Relaxed structures: P63/mmc Mg(10-11) on Pnma Ca2Si(001)

4 cells of Mg(10-11) on 2 of Ca2Si(001), with [01-1-1] along [100]; the film is strained by +1.2% and −2.7% in the plane and +0.6% along its normal. The learned potential PET-MAD placed the film on the substrate, for up to three pairs of terminations. DFT then relaxed up to 6 Å on each side of the interface, with the rest of the substrate held and the rest of the film rigid, and the same atoms of each slab alone.

The strained slab of P63/mmc Mg(10-11) alone (Mg40), relaxed in r2SCAN+rVV10:
40
Lattice="0 7.5898 0 -9.618 0 0 0 0 24" pbc="T T F"
Mg -8.2 1.607 7.031
Mg -0.987 3.505 7.03
Mg -3.391 5.402 7.03
Mg -5.796 7.299 7.03
Mg -1.466 0.393 7.334
Mg -3.871 2.289 7.334
Mg -6.275 4.186 7.333
Mg -8.679 6.085 7.333
Mg -6.173 1.758 9.376
Mg -8.577 3.655 9.376
Mg -1.363 5.553 9.376
Mg -3.768 7.45 9.376
Mg -9.069 0.499 9.78
Mg -1.856 2.397 9.78
Mg -4.261 4.294 9.779
Mg -6.665 6.191 9.78
Mg -4.164 1.874 11.814
Mg -6.569 3.772 11.814
Mg -8.973 5.669 11.814
Mg -1.76 7.567 11.814
Mg -7.054 0.611 12.193
Mg -9.458 2.509 12.193
Mg -2.245 4.406 12.193
Mg -4.649 6.303 12.193
Mg -9.361 0.085 14.245
Mg -2.148 1.982 14.245
Mg -4.552 3.88 14.245
Mg -6.957 5.777 14.245
Mg -5.046 0.716 14.629
Mg -7.451 2.613 14.629
Mg -0.237 4.51 14.629
Mg -2.642 6.408 14.629
Mg -7.339 0.182 16.718
Mg -0.126 2.08 16.718
Mg -2.53 3.977 16.718
Mg -4.934 5.875 16.718
Mg -3.027 0.86 17.027
Mg -5.432 2.757 17.027
Mg -7.836 4.654 17.027
Mg -0.623 6.552 17.027
